Relaxed surfaces of TiHf2Ni9 (R-3m)

Miller indices refer to the conventional cell with roughly a = 5.2 Å, c = 18.9 Å. A slab's termination, or an adsorbate's site, needn't be the most stable one. Unless it was free, the lattice is the bulk crystal's, which may come from another functional.

A (0001) slab (4 Hf, 18 Ni and 2 Ti atoms), relaxed in r2SCAN:
24
Lattice="5.1712 0 0 -2.5856 4.4784 0 0 0 25.6773" pbc="T T F"
Hf 0 0 7.534
Ni -1.265 2.255 7.704
Ni 1.265 2.255 7.704
Ni 0 4.446 7.704
Ni 1.286 0.743 9.675
Ni 3.885 0.743 9.675
Ti 0 2.986 9.698
Ni 2.586 2.993 9.675
Ni 0 1.411 11.746
Ni -1.364 3.773 11.746
Ni 1.364 3.773 11.746
Hf 2.586 1.493 11.849
Hf 0 2.986 13.829
Ni 1.222 0.705 13.931
Ni 3.949 0.705 13.931
Ni 2.586 3.068 13.931
Ni 0 1.485 16.002
Ti 2.586 1.493 15.979
Ni -1.299 3.736 16.002
Ni 1.299 3.736 16.002
Ni 2.586 0.032 17.974
Ni 1.321 2.223 17.974
Ni 3.851 2.223 17.974
Hf 0 0 18.143

A (01-12) slab (6 Hf, 27 Ni and 3 Ti atoms), relaxed in r2SCAN with the first 12 atoms held:
36
Lattice="5.1712 0 0 0 6.9883 0 0 0 25.5632" pbc="T T F"
Ni 1.223 2.883 11.549
Ni 3.948 2.883 11.549
Ni 0 5.075 11.715
Ti 2.586 5.075 11.715
Ni 1.223 0.279 11.881
Ni 3.948 0.279 11.881
Hf 2.586 1.829 13.483
Ni 0 1.978 13.465
Ni 1.293 4.118 13.74
Ni 3.878 4.118 13.74
Ni 2.586 6.259 14.014
Hf 0 6.408 13.996
Ni 1.333 4.87 7.541
Ni 3.838 4.87 7.541
Ni 2.586 0.008 7.745
Ti 0 0.063 7.844
Ni 1.351 2.242 7.774
Ni 3.82 2.242 7.774
Hf 0 3.742 9.397
Ni 2.586 3.92 9.407
Ni 1.292 6.04 9.72
Ni 3.879 6.04 9.72
Hf 2.586 1.377 9.868
Ni 0 1.183 10.009
Ni 1.342 0.95 15.586
Ni 3.83 0.95 15.586
Ti 0 3.132 15.747
Ni 2.586 3.2 15.773
Ni 1.359 5.377 15.974
Ni 3.812 5.377 15.974
Ni 2.586 0.043 17.428
Hf 0 6.9 17.618
Ni 1.288 2.23 17.706
Ni 3.883 2.23 17.706
Ni 0 4.269 17.891
Hf 2.586 4.511 18.052

A (02-21) slab (10 Hf, 45 Ni and 5 Ti atoms), relaxed in r2SCAN:
60
Lattice="5.1712 0 0 -2.5856 12.7247 0 0 0 24.9754" pbc="T T F"
Ni 1.331 2.039 7.542
Ni 3.84 2.039 7.542
Hf 2.586 8.668 7.599
Ni 0 8.533 7.799
Ni 1.322 6.388 8.143
Ni 3.849 6.388 8.143
Ni 0 12.705 8.114
Ti 2.586 12.712 8.2
Ni 2.586 4.256 8.367
Hf 0 4.101 8.472
Ni -1.193 10.596 8.547
Ni 1.193 10.596 8.547
Hf 2.586 2.001 9.731
Ni -1.262 8.23 9.771
Ni 1.262 8.23 9.771
Ni 0 1.869 9.855
Ti 2.586 6.069 10.238
Ni 0 6.079 10.27
Ni -1.293 12.464 10.297
Ni 1.293 12.464 10.297
Hf 2.586 10.227 10.704
Ni 0 10.337 10.71
Ni 1.208 3.959 10.782
Ni 3.963 3.959 10.782
Ni 1.223 1.611 11.953
Ni 3.949 1.611 11.953
Hf 0 8.08 12.029
Ni 2.586 7.959 12.071
Ni 1.293 5.837 12.488
Ni 3.878 5.837 12.488
Ti 0 12.199 12.488
Ni 2.586 12.199 12.488
Hf 2.586 3.594 12.947
Ni 0 3.715 12.904
Ni -1.363 10.063 13.023
Ni 1.363 10.063 13.023
Ni -1.378 7.715 14.193
Ni 1.378 7.715 14.193
Ni 2.586 1.337 14.265
Hf 0 1.447 14.271
Ti 0 5.605 14.737
Ni 2.586 5.595 14.705
Ni -1.293 11.934 14.678
Ni 1.293 11.934 14.678
Ni 2.586 9.805 15.12
Ni 1.324 3.444 15.204
Ni 3.847 3.444 15.204
Hf 0 9.673 15.245
Ni 1.393 1.078 16.428
Ni 3.779 1.078 16.428
Hf 2.586 7.573 16.504
Ni 0 7.418 16.609
Ni 1.264 5.286 16.833
Ni 3.907 5.286 16.833
Ti 2.586 11.687 16.775
Ni 0 11.694 16.862
Ni 2.586 3.141 17.177
Hf 0 3.006 17.377
Ni -1.255 9.635 17.434
Ni 1.255 9.635 17.434

A (10-11) slab (12 Hf, 54 Ni and 6 Ti atoms), relaxed in r2SCAN:
72
Lattice="5.1712 0 0 0 12.9847 0 0 0 28.0752" pbc="T T F"
Ni 1.272 12.515 7.727
Ni 3.9 12.515 7.727
Ni 1.337 1.836 8.488
Ni 3.834 1.836 8.488
Ni 1.242 8.235 8.488
Ni 3.929 8.235 8.488
Ni 0 10.593 8.519
Hf 0 4.069 8.712
Hf 2.586 10.489 8.719
Ni 2.586 4.021 8.753
Ni 0 6.466 9.684
Ti 2.586 6.511 9.704
Ti 0 12.962 9.723
Ni 2.586 12.956 9.72
Hf 2.586 2.426 10.625
Hf 0 8.96 10.554
Ni 0 2.408 10.718
Ni 2.586 8.859 10.739
Ni 1.219 4.679 10.89
Ni 3.952 4.679 10.89
Ni 1.377 11.146 10.938
Ni 3.794 11.146 10.938
Ni 1.291 0.519 11.888
Ni 3.88 0.519 11.888
Ni 1.292 7.008 11.86
Ni 3.879 7.008 11.86
Ni 1.219 2.851 12.804
Ni 3.952 2.851 12.804
Ni 1.357 9.334 12.791
Ni 3.814 9.334 12.791
Ni 0 5.155 12.968
Ni 2.586 11.655 12.999
Hf 2.586 5.056 13.076
Hf 0 11.551 13.089
Ni 0 1.032 14.049
Ti 2.586 1.035 14.042
Ti 0 7.517 14.033
Ni 2.586 7.52 14.026
Hf 0 3.496 14.999
Hf 2.586 9.986 14.986
Ni 2.586 3.397 15.107
Ni 0 9.882 15.077
Ni 1.367 5.701 15.271
Ni 3.804 5.701 15.271
Ni 1.229 12.203 15.285
Ni 3.942 12.203 15.285
Ni 1.293 1.544 16.215
Ni 3.878 1.544 16.215
Ni 1.294 8.033 16.188
Ni 3.877 8.033 16.188
Ni 1.209 10.391 17.137
Ni 3.962 10.391 17.137
Ni 1.366 3.872 17.185
Ni 3.805 3.872 17.185
Ni 0 12.677 17.336
Ni 2.586 6.144 17.357
Hf 0 6.125 17.45
Hf 2.586 12.577 17.521
Ti 0 2.041 18.371
Ni 2.586 2.086 18.391
Ni 0 8.581 18.355
Ti 2.586 8.574 18.352
Ni 0 4.531 19.322
Hf 2.586 4.483 19.364
Hf 0 11.048 19.356
Ni 1.343 0.317 19.588
Ni 3.828 0.317 19.588
Ni 1.248 6.716 19.588
Ni 3.923 6.716 19.588
Ni 2.586 10.943 19.556
Ni 1.314 9.022 20.349
Ni 3.857 9.022 20.349
